Relaxed structures: In0.9375Ga0.0625As/In0.4375Al0.5625As on AlAs0.25Sb0.75(001)

Each layer is strained to the substrate's lattice, and an alloy is one quasirandom cell.

A superlattice of the two layers (Al14As48GaIn33), relaxed in r2SCAN:
96
Lattice="8.5419 0 0 0 8.5419 0 0 0 35.1306" pbc="T T T"
In 8.529 4.289 0.74
In 8.529 8.525 0.744
In 4.282 4.291 0.8
In 4.281 8.522 0.801
As 2.119 0.011 2.296
As 2.119 4.26 2.294
As 6.422 4.284 2.313
As 6.422 8.529 2.315
In 6.415 2.136 3.831
In 2.127 6.407 3.818
In 6.416 6.406 3.847
In 2.128 2.136 3.86
As 4.265 6.407 5.349
As 4.291 2.136 5.383
As 8.524 2.135 5.397
As 0.007 6.407 5.364
In 4.294 4.291 6.904
In 8.521 4.29 6.91
In 4.294 8.523 6.906
In 8.521 8.523 6.912
As 2.136 0.001 8.4
As 2.136 4.27 8.398
As 6.408 4.371 8.488
As 6.408 8.443 8.49
In 2.132 2.137 9.92
In 6.412 2.137 9.921
In 2.133 6.406 9.92
Ga 6.412 6.406 9.92
As 4.372 6.405 11.34
As 4.271 2.137 11.428
As 8.443 6.405 11.364
As 0.002 2.137 11.454
In 4.291 4.293 12.917
In 4.29 8.52 12.913
In 8.523 8.52 12.95
In 8.523 4.293 12.956
As 2.156 8.524 14.449
As 6.386 0.008 14.483
As 2.157 4.289 14.457
As 6.385 4.264 14.491
In 2.184 2.131 15.988
In 6.358 2.131 16.03
In 2.187 6.41 16.011
In 6.36 6.411 15.996
As 8.532 6.409 17.447
As 0.011 2.131 17.469
As 4.26 2.125 17.649
As 4.287 6.415 17.629
Al 4.282 4.283 18.942
In 8.521 4.282 18.965
Al 4.283 8.527 18.983
In 8.522 8.529 18.976
As 2.248 4.361 20.334
As 6.303 0.005 20.445
As 6.283 4.266 20.404
As 2.232 8.45 20.375
Al 2.187 6.387 21.74
Al 6.355 6.388 21.735
In 2.19 2.151 21.786
Al 6.353 2.154 21.757
As 8.537 6.305 22.985
As 8.425 2.234 23.11
As 4.275 6.404 23.129
As 4.394 2.135 23.258
Al 4.301 4.304 24.494
Al 8.503 4.307 24.472
Al 4.304 8.506 24.498
In 8.5 8.505 24.483
As 2.14 4.272 25.736
As 2.241 0.002 25.829
As 6.393 4.384 25.855
As 6.29 8.434 25.95
In 2.199 2.162 27.328
In 6.352 2.161 27.331
In 2.197 6.383 27.323
Al 6.358 6.386 27.326
As 8.439 6.403 28.636
As 0.004 2.138 28.76
As 4.391 6.385 28.85
As 4.276 2.151 28.971
Al 4.307 4.304 30.248
In 8.5 4.312 30.218
Al 4.307 8.504 30.219
In 8.501 8.5 30.209
As 2.228 4.391 31.586
As 2.234 8.421 31.571
As 6.307 4.275 31.718
As 6.302 8.536 31.702
In 2.17 2.132 32.972
Al 6.371 2.132 33.019
Al 2.17 6.409 33.001
Al 6.373 6.409 33.026
As 8.451 2.131 34.349
As 0.006 6.412 34.278
As 4.363 2.134 34.435
As 4.264 6.407 34.359
